Relaxed surfaces of Cs2AgCl3 (Pnma)

Miller indices refer to the conventional cell with roughly a = 13.1 Å, b = 4.5 Å, c = 13.7 Å. A slab's termination, or an adsorbate's site, needn't be the most stable one. Unless it was free, the lattice is the bulk crystal's, which may come from another functional.

A (012) slab (12 Ag, 36 Cl and 24 Cs atoms), relaxed in r2SCAN+rVV10 with the first 28 atoms held:
72
Lattice="13.0864 0 0 0 16.3946 0 0 0 28.7984" pbc="T T F"
Cs 6.38 4.358 12.155
Cl 7.299 12.925 12.398
Cl 5.788 0.988 12.634
Cs 6.706 9.555 12.878
Ag 3.332 1.659 13.077
Cl 11.29 13.976 13.09
Cl 10.157 9.985 13.161
Cs 4.281 14.318 13.316
Cs 10.824 6.552 13.6
Ag 9.875 2.816 13.839
Cl 4.747 6.894 13.825
Cl 3.614 10.885 13.754
Cs 0.163 11.315 14.037
Cl 12.331 3.488 14.281
Cl 0.756 7.945 14.517
Cs 12.923 0.117 14.761
Cl 9.473 0.547 15.044
Cl 8.339 4.538 14.973
Ag 3.211 8.616 14.96
Cs 2.262 4.88 15.199
Cs 8.806 13.509 15.483
Cl 2.93 1.447 15.637
Ag 9.755 9.773 15.722
Cl 1.796 13.851 15.708
Cs 6.38 1.877 15.92
Cl 7.299 10.444 16.164
Cl 5.788 14.902 16.4
Cs 6.706 7.074 16.644
Cl 7.239 15.337 8.654
Ag 9.642 14.73 8.797
Cs 6.536 12.083 9.141
Cl 11.442 16.327 9.292
Cl 10.055 12.254 9.358
Cs 4.337 0.264 9.641
Cs 10.903 9.016 9.903
Cl 4.806 9.339 10.096
Cl 3.587 13.395 10.091
Cl 12.351 5.962 10.345
Cs 0.174 13.697 10.261
Ag 9.994 5.212 10.592
Cl 0.729 10.358 10.828
Cs 12.894 2.603 10.944
Cl 8.343 7.01 11.036
Ag 3.209 11.047 11.074
Cl 9.416 2.904 11.291
Cs 2.336 7.347 11.36
Cl 2.953 3.856 11.837
Cs 8.802 16.025 11.801
Ag 9.757 12.276 11.937
Cl 1.784 16.345 11.896
Cl 11.302 11.483 16.902
Ag 3.33 15.551 16.861
Cl 10.133 7.577 16.961
Cs 4.285 11.802 16.998
Cs 10.75 4.086 17.438
Cl 3.671 8.528 17.507
Ag 9.877 0.386 17.725
Cl 4.743 4.422 17.762
Cs 0.192 8.83 17.854
Cl 12.358 1.074 17.97
Ag 3.092 6.221 18.206
Cl 0.736 5.47 18.453
Cs 12.913 14.13 18.537
Cl 8.281 2.094 18.702
Cl 9.499 14.432 18.708
Cs 2.183 2.416 18.896
Cs 8.75 11.168 19.157
Cl 3.031 15.573 19.44
Cl 1.644 11.501 19.506
Cs 6.55 15.744 19.657
Ag 3.444 13.097 20.002
Cl 5.847 12.49 20.144

A (012) slab (12 Ag, 36 Cl and 24 Cs atoms), relaxed in r2SCAN+rVV10 with the first 26 atoms held:
72
Lattice="13.0864 0 0 0 16.3946 0 0 0 27.3935" pbc="T T F"
Cs 4.281 0.405 11.672
Cs 10.824 9.033 11.956
Cl 3.614 13.366 12.11
Ag 9.875 5.297 12.195
Cl 4.747 9.375 12.181
Cs 0.163 13.796 12.394
Cl 12.331 5.969 12.637
Cl 0.756 10.426 12.873
Cs 12.923 2.598 13.117
Cl 8.339 7.019 13.329
Ag 3.211 11.097 13.316
Cl 9.473 3.028 13.4
Cs 2.262 7.361 13.555
Cs 8.806 15.99 13.839
Cl 2.93 3.928 13.993
Ag 9.755 12.254 14.078
Cl 1.796 16.332 14.064
Cs 6.38 4.358 14.276
Cl 7.299 12.925 14.52
Cl 5.788 0.988 14.756
Cs 6.706 9.555 15
Ag 3.332 1.659 15.199
Cl 11.29 13.976 15.212
Cl 10.157 9.985 15.283
Cs 4.281 14.318 15.438
Cs 10.824 6.552 15.722
Cs 10.596 11.487 8.15
Cl 5.02 11.637 8.241
Cl 4.17 16.22 8.312
Ag 4.564 13.921 8.415
Cs 0.875 16.17 8.536
Cl 12.271 8.579 8.674
Ag 9.999 7.584 8.999
Cl 0.244 13.003 9.05
Cs 0.041 5.339 9.367
Cl 8.336 9.376 9.433
Cl 9.59 5.214 9.582
Cs 2.271 10.293 9.736
Cs 8.565 2.034 10.145
Cl 1.679 2.511 10.293
Cl 2.926 6.563 10.358
Cs 6.32 6.855 10.437
Cl 7.393 15.319 10.617
Ag 9.803 14.693 10.791
Cl 11.42 0.152 10.92
Cl 5.77 3.526 11.066
Cs 6.652 12.018 11.183
Ag 3.312 4.213 11.292
Cl 10.159 12.332 11.489
Cl 3.616 11.02 15.905
Ag 9.855 2.744 16.102
Cs 0.108 11.333 16.211
Cl 12.313 3.43 16.327
Cl 4.877 6.805 16.474
Ag 3.26 8.659 16.602
Cl 0.85 8.032 16.777
Cs 12.864 0.102 16.957
Cl 9.47 0.394 17.035
Cl 8.222 4.446 17.101
Cs 2.022 4.923 17.248
Cs 8.814 13.059 17.657
Cl 3.047 1.742 17.811
Cs 6.584 1.617 18.027
Cl 1.792 13.975 17.961
Cl 6.787 10.349 18.344
Ag 3.456 15.767 18.395
Cl 5.728 14.772 18.719
Cs 7.419 7.182 18.857
Ag 11.107 9.431 18.978
Cl 10.713 7.131 19.082
Cl 11.563 11.714 19.153
Cs 4.053 11.865 19.244

A (210) slab (12 Ag, 36 Cl and 24 Cs atoms), relaxed in r2SCAN+rVV10:
72
Lattice="13.6906 0 0 0 15.8934 0 0 0 28.5186" pbc="T T F"
Cl 9.253 2.506 7.914
Cl 11.283 10.452 7.914
Ag 10.837 1.749 9.504
Cs 9.182 5.558 9.457
Ag 9.699 9.695 9.504
Cs 11.354 13.505 9.457
Cl 3.142 2.269 9.61
Cl 3.704 10.216 9.61
Cs 6.831 1.42 10.033
Cs 0.014 9.367 10.033
Cl 12.782 0.669 10.373
Cl 7.754 8.616 10.373
Cl 6.264 4.677 10.804
Cl 0.582 12.623 10.804
Cs 0.401 3.811 10.867
Cs 6.444 11.758 10.867
Cs 4.598 7.508 11.429
Cs 2.247 15.455 11.429
Cl 11.873 6.481 11.547
Cl 8.663 14.428 11.547
Ag 4.161 3.391 11.597
Ag 2.684 11.338 11.597
Cl 9.644 3.003 11.731
Cl 10.892 10.95 11.731
Cl 4.97 1.257 12.936
Cl 1.875 9.203 12.936
Ag 11.034 4.606 13.177
Cl 2.957 4.995 13.211
Ag 9.502 12.552 13.177
Cl 3.889 12.942 13.211
Cs 11.163 0.397 13.363
Cs 9.373 8.344 13.363
Cs 7.068 3.82 14.003
Cs 13.468 11.767 14.003
Cl 13.064 3.264 14.059
Cl 7.472 11.211 14.059
Cs 0.222 6.686 14.516
Cl 6.218 7.242 14.46
Cs 6.623 14.633 14.516
Cl 0.627 15.188 14.46
Cs 2.528 2.162 15.156
Cs 4.318 10.109 15.156
Cl 9.802 5.511 15.308
Ag 4.189 5.9 15.342
Cl 10.734 13.458 15.308
Ag 2.657 13.847 15.342
Cl 8.72 1.302 15.582
Cl 11.815 9.249 15.582
Cl 2.799 7.503 16.788
Cl 4.046 15.449 16.788
Ag 11.007 7.115 16.921
Ag 9.529 15.062 16.921
Cl 5.027 4.025 16.971
Cl 1.818 11.971 16.971
Cs 11.443 2.997 17.09
Cs 9.093 10.944 17.09
Cl 13.109 5.829 17.715
Cs 7.246 6.695 17.651
Cl 7.427 13.776 17.715
Cs 13.29 14.641 17.651
Cl 0.909 1.89 18.146
Cl 5.937 9.837 18.146
Cs 6.859 1.139 18.486
Cs 13.677 9.086 18.486
Cl 10.549 0.29 18.908
Cl 9.987 8.237 18.908
Ag 2.853 0.811 19.015
Ag 3.992 8.757 19.015
Cs 2.337 4.948 19.062
Cs 4.508 12.894 19.062
Cl 4.438 0.054 20.604
Cl 2.408 8 20.604

A (010) slab (12 Ag, 36 Cl and 24 Cs atoms), relaxed in r2SCAN+rVV10:
72
Lattice="13.0864 0 0 0 13.6906 0 0 0 27.6542" pbc="T T F"
Cl 4.762 7.522 8.125
Cl 11.305 13.014 8.125
Cl 3.014 3.382 8.224
Cl 9.557 3.463 8.224
Cl 0.663 8.529 8.248
Cl 7.206 12.007 8.248
Cs 12.815 2.287 8.312
Cs 6.272 4.558 8.312
Cs 10.823 6.862 8.32
Cs 4.28 13.674 8.32
Ag 3.006 9.154 8.739
Ag 9.549 11.381 8.739
Cs 6.653 9.302 10.249
Cs 0.11 11.233 10.249
Cs 8.837 0.647 10.307
Cs 2.294 6.199 10.307
Cl 10.154 9.535 10.359
Cl 3.61 11.001 10.359
Cl 1.691 0.607 10.606
Cl 5.783 2.031 10.603
Cl 12.326 4.815 10.603
Cl 8.234 6.238 10.606
Ag 3.231 2.692 10.665
Ag 9.775 4.154 10.665
Ag 3.161 9.476 12.399
Ag 9.704 11.06 12.399
Cl 4.721 7.459 12.473
Cl 0.747 8.656 12.491
Cl 7.29 11.88 12.491
Cl 11.264 13.077 12.473
Cs 10.812 7.058 12.812
Cs 4.269 13.478 12.812
Cl 9.493 3.005 12.922
Cl 2.95 3.841 12.922
Cs 12.917 2.356 12.97
Cs 6.374 4.49 12.97
Cs 6.712 9.201 14.684
Cl 10.136 9.85 14.733
Cl 3.593 10.686 14.733
Cs 0.169 11.335 14.684
Cs 8.817 0.212 14.842
Cs 2.274 6.633 14.842
Cl 1.822 0.614 15.182
Cl 5.796 1.81 15.163
Cl 12.339 5.035 15.163
Cl 8.366 6.231 15.182
Ag 3.383 2.631 15.255
Ag 9.926 4.214 15.255
Cl 4.852 7.452 17.048
Ag 3.312 9.537 16.989
Ag 9.855 10.999 16.989
Cl 11.395 13.084 17.048
Cl 0.76 8.876 17.051
Cl 7.303 11.66 17.051
Cl 9.476 2.69 17.295
Cl 2.933 4.156 17.295
Cs 10.793 7.492 17.347
Cs 4.25 13.044 17.347
Cs 12.976 2.457 17.406
Cs 6.433 4.388 17.406
Ag 3.537 2.309 18.915
Ag 10.081 4.536 18.915
Cs 8.807 0.017 19.335
Cs 2.264 6.829 19.335
Cs 6.814 9.133 19.343
Cs 0.271 11.403 19.343
Cl 5.88 1.683 19.406
Cl 12.423 5.162 19.406
Cl 3.529 10.228 19.43
Cl 10.072 10.308 19.43
Cl 1.781 0.677 19.53
Cl 8.325 6.168 19.53

A (011) slab (12 Ag, 36 Cl and 24 Cs atoms), relaxed in r2SCAN+rVV10:
72
Lattice="13.0864 0 0 0 14.4142 0 0 0 28.7964" pbc="T T F"
Cl 12.367 5.716 8.411
Cl 7.263 12.923 8.411
Ag 9.955 5.26 8.637
Ag 9.675 12.467 8.637
Cl 8.088 6.846 8.723
Cl 11.542 14.053 8.723
Cs 2.202 7.156 9.078
Cs 4.341 14.363 9.078
Cs 12.86 2.63 9.699
Cs 6.769 9.837 9.699
Cl 9.438 3.098 9.97
Cl 10.192 10.305 9.97
Cl 2.947 4.019 10.23
Cl 3.596 11.226 10.23
Cs 6.363 4.598 10.465
Cs 0.181 11.805 10.465
Cs 8.847 0.008 11.263
Cl 1.798 0.283 11.344
Cs 10.783 7.215 11.263
Cl 4.745 7.49 11.344
Cl 5.769 1.427 11.777
Cl 0.775 8.634 11.777
Ag 3.308 2.272 12.047
Ag 3.235 9.479 12.047
Ag 9.873 3.632 12.445
Ag 9.757 10.839 12.445
Cl 12.329 4.373 12.684
Cl 7.301 11.58 12.684
Cl 8.297 5.546 13.127
Cl 11.333 12.753 13.127
Cs 2.294 5.858 13.258
Cs 4.249 13.065 13.258
Cs 12.943 1.235 14.047
Cs 6.687 8.443 14.047
Cl 9.505 1.738 14.221
Cl 10.125 8.946 14.221
Cl 2.961 2.647 14.575
Cl 3.582 9.854 14.575
Cs 6.399 3.15 14.749
Cs 0.144 10.357 14.749
Cs 10.792 5.735 15.538
Cs 8.837 12.942 15.538
Cl 4.789 6.047 15.669
Cl 1.754 13.254 15.669
Cl 5.786 0.012 16.112
Cl 0.758 7.219 16.112
Ag 3.33 0.753 16.351
Ag 3.213 7.96 16.351
Ag 9.851 2.113 16.749
Ag 9.779 9.321 16.749
Cl 12.312 2.959 17.019
Cl 7.318 10.166 17.019
Cl 8.341 4.102 17.453
Cs 2.303 4.377 17.533
Cl 11.288 11.309 17.453
Cs 4.24 11.585 17.533
Cs 6.724 6.995 18.331
Cs 12.906 14.202 18.331
Cl 9.49 0.367 18.566
Cl 10.139 7.574 18.566
Cl 2.895 1.287 18.826
Cl 3.649 8.494 18.826
Cs 6.317 1.755 19.098
Cs 0.226 8.963 19.098
Cs 10.884 4.437 19.718
Cs 8.746 11.644 19.718
Cl 4.999 4.746 20.073
Cl 1.544 11.953 20.073
Ag 3.132 6.332 20.159
Ag 3.412 13.539 20.159
Cl 0.72 5.876 20.385
Cl 5.824 13.083 20.385

A (111) slab (12 Ag, 36 Cl and 24 Cs atoms), relaxed in r2SCAN+rVV10 with the first 26 atoms held:
72
Lattice="13.8416 0 0 1.4693 14.3392 0 0 0 28.1181" pbc="T T F"
Cs 9.427 0.344 11.787
Cs 5.884 13.995 12.261
Cs 12.07 7.318 12.414
Cs 1.256 11.745 12.388
Cl 8.737 12.11 12.704
Cl 3.137 3.815 13.095
Ag 11.059 11.105 13.229
Ag 10.438 3.923 13.266
Cl 4.518 10.919 13.308
Cl 8.986 6.041 13.402
Cl 1.331 0.147 13.799
Cl 1.082 8.618 13.849
Cs 7.442 9.099 13.796
Cs 6.399 3.973 14.322
Cl 12.76 4.453 14.269
Cl 12.511 12.925 14.319
Cl 4.855 7.03 14.717
Cl 9.323 2.153 14.81
Ag 2.783 1.967 14.889
Ag 3.403 9.148 14.852
Cl 10.705 9.256 15.023
Cl 5.105 0.961 15.414
Cs 12.585 1.327 15.73
Cs 1.772 5.753 15.704
Cs 9.427 13.416 15.857
Cs 4.415 12.727 16.332
Cs 5.891 1.113 8.346
Cs 2.987 13.022 8.292
Cl 10.123 13.323 8.425
Cs 13.628 8.588 8.471
Cl 4.866 4.66 8.915
Cl 10.536 7.306 9.017
Cl 6.056 12.273 9.279
Ag 12.211 12.622 9.475
Cs 8.855 10.401 9.646
Cl 2.811 1.331 9.739
Ag 11.777 5.262 9.717
Cl 2.545 10.002 9.713
Cl 14.158 14.018 10.033
Cl 14.204 5.752 10.076
Cs 7.871 5.333 10.21
Cl 10.703 3.3 10.747
Cl 6.392 8.349 10.679
Ag 4.927 10.45 10.708
Ag 4.211 3.248 10.855
Cl 12.146 10.48 10.918
Cl 6.634 2.203 11.406
Cs 3.379 6.956 11.392
Cs 14.081 2.589 11.53
Cs 13.602 10.482 16.588
Cs 10.463 6.115 16.726
Cl 7.208 10.869 16.713
Cl 1.695 2.591 17.2
Ag 9.63 9.824 17.263
Ag 8.915 2.621 17.41
Cl 7.45 4.723 17.439
Cl 3.138 9.772 17.371
Cs 5.971 7.738 17.908
Cl 13.479 7.319 18.042
Cl 14.995 13.393 18.085
Cl 11.297 3.07 18.405
Ag 2.065 7.809 18.401
Cl 11.031 11.741 18.379
Cs 4.986 2.67 18.472
Ag 1.631 0.449 18.643
Cl 7.785 0.799 18.839
Cl 3.306 5.766 19.102
Cl 8.975 8.412 19.203
Cs 14.055 4.483 19.647
Cl 5.188 14.087 19.693
Cs 10.855 0.049 19.826
Cs 7.95 11.958 19.772

A (110) slab (12 Ag, 36 Cl and 24 Cs atoms), relaxed in r2SCAN+rVV10 with the first 34 atoms held:
72
Lattice="13.6906 0 0 0 13.8416 0 0 0 31.0797" pbc="T T F"
Cl 10.807 9.323 12.454
Cs 7.104 1.772 12.671
Cl 13.023 1.331 12.823
Cl 1.926 7.268 13.162
Cs 2.369 13.628 13.355
Cs 9.214 6.399 13.461
Cl 8.771 12.76 13.654
Cl 6.177 4.855 13.993
Cs 0.258 4.415 14.145
Cl 3.961 10.705 14.363
Ag 4.115 3.403 14.494
Ag 9.575 10.438 14.454
Cl 9.729 3.137 14.585
Cs 13.432 9.427 14.803
Cl 7.513 8.986 14.955
Cl 4.919 1.082 15.294
Cs 4.476 7.442 15.487
Cs 11.322 0.213 15.593
Cl 11.765 6.574 15.786
Cl 0.668 12.511 16.125
Cs 6.587 12.07 16.277
Cl 2.884 4.518 16.494
Ag 10.961 4.252 16.586
Ag 2.73 11.059 16.625
Cl 10.807 10.792 16.717
Cs 7.104 3.241 16.935
Cl 13.023 2.8 17.086
Cl 1.926 8.737 17.426
Cs 2.369 1.256 17.619
Cs 9.214 7.869 17.725
Cl 8.771 0.388 17.918
Cl 6.177 6.325 18.257
Cs 0.258 5.884 18.409
Cl 3.961 12.174 18.626
Cl 10.859 7.709 8.322
Cs 7.215 0.243 8.515
Cs 9.204 4.986 9.278
Cl 6 3.336 9.441
Cl 8.713 11.345 9.491
Ag 9.43 8.948 9.937
Cl 9.598 1.716 10.36
Cs 13.237 7.929 10.541
Ag 4.33 1.956 10.688
Cl 7.401 7.51 10.769
Cl 4.896 13.393 10.898
Cs 4.535 5.859 11.197
Cs 11.309 12.635 11.223
Cl 0.735 11.041 11.549
Cl 11.723 5.141 11.58
Cs 6.643 10.593 11.995
Ag 11.011 2.762 12.228
Cl 2.819 3.125 12.27
Ag 2.388 9.692 12.721
Ag 9.233 11.805 18.359
Cl 9.664 4.53 18.81
Ag 4.166 4.893 18.851
Cs 13.489 10.904 19.084
Cl 4.878 2.514 19.5
Cl 7.581 10.456 19.53
Cs 11.38 1.797 19.883
Cs 4.463 8.862 19.856
Cl 11.742 8.104 20.181
Cl 0.555 0.145 20.311
Ag 11.175 5.699 20.391
Cs 6.391 13.569 20.539
Cl 2.752 5.94 20.719
Ag 2.585 12.549 21.142
Cl 12.845 4.319 21.638
Cl 1.868 10.152 21.589
Cs 2.359 2.669 21.802
Cs 0.369 7.412 22.565
Cl 4.013 13.788 22.758

A (001) slab (4 Ag, 12 Cl and 8 Cs atoms), relaxed in r2SCAN+rVV10:
24
Lattice="4.5097 0 0 0 13.0864 0 0 0 30.5872" pbc="T T F"
Cs 3.382 4.156 8.531
Cl 1.127 1.735 9.081
Cl 1.127 5.62 10.437
Cs 3.382 12.827 10.835
Ag 1.127 3.168 11.272
Cl 3.382 9.487 11.309
Cl 3.382 2.821 12.438
Ag 1.127 9.835 12.48
Cs 3.382 6.426 12.938
Cl 1.127 12.355 13.326
Cl 1.127 8.368 14.642
Cs 1.127 2.237 15.118
Cs 3.382 10.849 15.469
Cl 3.382 4.718 15.945
Cl 3.382 0.732 17.261
Cs 1.127 6.661 17.649
Ag 3.382 3.252 18.108
Cl 1.127 10.266 18.15
Cl 1.127 3.6 19.278
Ag 3.382 9.919 19.315
Cs 1.127 0.259 19.752
Cl 3.382 7.466 20.15
Cl 3.382 11.351 21.507
Cs 1.127 8.93 22.056

A (111) slab (12 Ag, 36 Cl and 24 Cs atoms), relaxed in r2SCAN+rVV10 with the first 32 atoms held:
72
Lattice="13.8416 0 0 1.4693 14.3392 0 0 0 30.7353" pbc="T T F"
Cl 6.574 2.229 12.652
Cs 3.241 7.021 12.942
Cs 14.055 2.594 12.968
Cs 9.427 0.344 13.095
Cs 5.884 13.995 13.569
Cs 12.07 7.318 13.723
Cs 1.256 11.745 13.696
Cl 8.737 12.11 14.012
Cl 3.137 3.815 14.404
Ag 11.059 11.105 14.537
Ag 10.438 3.923 14.575
Cl 4.518 10.919 14.617
Cl 8.986 6.041 14.71
Cl 1.331 0.147 15.107
Cs 7.442 9.099 15.105
Cl 1.082 8.618 15.158
Cs 6.399 3.973 15.63
Cl 12.76 4.453 15.578
Cl 12.511 12.925 15.628
Cl 4.855 7.03 16.025
Cl 9.323 2.153 16.119
Ag 2.783 1.967 16.198
Ag 3.403 9.148 16.161
Cl 10.705 9.256 16.332
Cl 5.105 0.961 16.723
Cs 12.585 1.327 17.039
Cs 1.772 5.753 17.012
Cs 9.427 13.416 17.166
Cs 4.415 12.727 17.64
Cs 10.601 6.051 17.794
Cs 13.628 10.477 17.767
Cl 7.268 10.842 18.083
Cl 13.753 11.633 8.289
Cs 5.931 0.641 9.564
Cs 13.567 8.701 9.713
Cs 2.635 12.942 9.683
Cl 10.141 13.355 10.075
Ag 12.56 12.593 10.255
Cl 10.487 7.225 10.412
Cl 5.943 12.204 10.648
Cl 2.843 1.607 10.684
Ag 11.905 5.26 11.021
Cs 8.902 10.374 10.972
Cl 2.548 9.839 11.167
Cl 14.301 5.721 11.414
Cs 7.981 5.302 11.554
Cl 14.021 14.174 11.666
Cl 6.35 8.178 12.014
Ag 4.913 10.324 12.036
Cl 10.709 3.348 12.071
Cl 12.122 10.498 12.285
Ag 4.133 2.801 12.37
Cl 1.719 2.573 18.45
Ag 9.709 10.27 18.365
Ag 8.928 2.747 18.7
Cl 7.491 4.893 18.721
Cl 3.133 9.724 18.664
Cl 15.131 13.236 19.069
Cs 5.861 7.769 19.182
Cl 13.382 7.351 19.321
Cl 11.294 3.233 19.568
Ag 1.937 7.811 19.714
Cs 4.94 2.698 19.764
Cl 7.898 0.867 20.087
Cl 10.999 11.464 20.051
Cl 3.355 5.847 20.323
Ag 1.281 0.479 20.481
Cl 5.17 14.055 20.66
Cs 14.116 4.371 21.023
Cs 11.206 0.13 21.053
Cs 7.911 12.431 21.171
Cl 13.931 1.438 22.446

A (110) slab (12 Ag, 36 Cl and 24 Cs atoms), relaxed in r2SCAN+rVV10:
72
Lattice="13.6906 0 0 0 13.8416 0 0 0 29.0646" pbc="T T F"
Cs 9.04 4.828 8.209
Cl 9.023 11.033 8.339
Cl 6.05 3.578 8.757
Cs 13.659 2.596 8.973
Cl 3.383 9.125 9.16
Cl 10.28 1.896 9.257
Cs 0.054 8.163 9.565
Cl 7.687 7.385 9.798
Ag 9.399 9.213 9.894
Ag 4.39 2.219 10.006
Cs 4.539 6.194 10.244
Cs 11.304 12.553 10.201
Cl 4.768 13.659 10.184
Cl 11.903 5.179 10.297
Cs 6.237 10.671 10.505
Cl 2.489 3.43 11.104
Cl 0.519 11.121 11.075
Cs 7.463 1.699 11.455
Ag 10.978 2.956 11.474
Ag 2.691 9.726 11.493
Cl 11.175 9.088 11.627
Cl 13.004 1.348 11.921
Cl 1.841 7.279 12.267
Cs 2.273 13.604 12.441
Cl 8.863 12.666 12.458
Cs 9.346 6.354 12.562
Cl 6.242 4.807 12.833
Ag 4.183 3.323 13.06
Ag 9.552 10.322 13.208
Cs 0.136 4.498 13.299
Cl 3.858 10.743 13.497
Cl 7.453 8.95 13.627
Cl 9.894 3.215 13.74
Cl 4.971 1.097 14.011
Cs 13.526 9.47 14.059
Cs 4.478 7.476 14.431
Cs 11.323 0.18 14.633
Cs 6.681 12.027 15.005
Cl 11.816 6.558 15.053
Cl 3.049 4.44 15.324
Cl 0.608 12.547 15.437
Cl 10.704 10.754 15.567
Cs 6.982 3.158 15.765
Ag 2.707 11.175 15.856
Ag 11.028 4.333 16.005
Cl 13.087 2.849 16.232
Cs 2.5 1.301 16.503
Cs 9.118 7.894 16.624
Cl 2.018 8.831 16.606
Cl 8.687 0.376 16.797
Cl 6.158 6.307 17.143
Cl 4.33 12.409 17.437
Ag 4.133 4.699 17.591
Cs 0.618 5.957 17.609
Ag 9.537 11.771 17.572
Cl 9.334 4.225 17.961
Cl 7.365 10.376 17.99
Cs 13.083 10.826 18.56
Cs 11.384 1.462 18.82
Cl 5.058 2.477 18.768
Cl 11.613 7.838 18.881
Cs 4.459 8.944 18.863
Ag 11.235 5.436 19.058
Ag 2.554 12.284 19.171
Cl 0.842 0.27 19.267
Cs 6.9 13.334 19.499
Cl 3.434 5.759 19.808
Cl 10.229 12.372 19.905
Cs 6.813 5.06 20.092
Cl 12.895 4.078 20.307
Cl 2.177 10.464 20.726
Cs 2.194 2.827 20.856

A (210) slab (12 Ag, 36 Cl and 24 Cs atoms), relaxed in r2SCAN+rVV10 with the first 28 atoms held:
72
Lattice="13.6906 0 0 0 15.8934 0 0 0 28.9879" pbc="T T F"
Cl 11.765 6.685 12.138
Cl 8.771 14.632 12.138
Cl 4.919 1.262 13.137
Cl 1.926 9.209 13.137
Cl 2.884 4.895 13.372
Cl 3.961 12.842 13.372
Ag 10.961 4.663 13.531
Ag 9.575 12.609 13.531
Cs 11.322 0.506 13.658
Cs 9.214 8.452 13.658
Cs 7.104 3.782 14.138
Cs 13.432 11.729 14.138
Cl 13.023 3.398 14.403
Cl 7.513 11.345 14.403
Cl 6.177 7.108 14.585
Cl 0.668 15.054 14.585
Cs 0.258 6.724 14.85
Cs 6.587 14.67 14.85
Cs 2.369 2.054 15.33
Cs 4.476 10 15.33
Ag 4.115 5.843 15.456
Ag 2.73 13.79 15.456
Cl 9.729 5.611 15.616
Cl 10.807 13.558 15.616
Cl 8.771 1.297 15.851
Cl 11.765 9.244 15.851
Cl 4.919 3.821 16.85
Cl 1.926 11.768 16.85
Cl 9.727 0.455 8.242
Cl 10.809 8.401 8.242
Cl 12.11 4.356 8.512
Cl 8.426 12.303 8.512
Ag 11.301 2.13 8.955
Ag 9.235 10.076 8.955
Cs 9.309 5.818 9.649
Cs 11.227 13.764 9.649
Cs 7.415 1.267 10.32
Cs 13.121 9.214 10.32
Cl 6.013 4.46 10.495
Cl 0.832 12.407 10.495
Cl 13.021 0.78 10.708
Cl 7.515 8.727 10.708
Cs 0.131 3.992 11.17
Cs 6.715 11.939 11.17
Cs 4.635 7.363 11.567
Cs 2.211 15.309 11.567
Cl 9.679 3.128 11.994
Cl 10.857 11.075 11.994
Ag 4.45 3.451 12.061
Ag 2.395 11.398 12.061
Ag 11.296 7.055 16.927
Ag 9.24 15.001 16.927
Cl 2.833 7.378 16.994
Cl 4.012 15.325 16.994
Cs 11.48 3.143 17.421
Cs 9.056 11.09 17.421
Cs 6.976 6.514 17.818
Cs 13.56 14.461 17.818
Cl 0.67 1.779 18.279
Cl 6.175 9.726 18.279
Cl 12.859 6.046 18.493
Cl 7.677 13.992 18.493
Cs 6.276 1.292 18.668
Cs 0.569 9.239 18.668
Cs 2.463 4.688 19.338
Cs 4.382 12.635 19.338
Ag 2.39 0.43 20.033
Ag 4.456 8.376 20.033
Cl 5.265 6.15 20.476
Cl 1.581 14.096 20.476
Cl 3.963 2.104 20.745
Cl 2.882 10.051 20.745
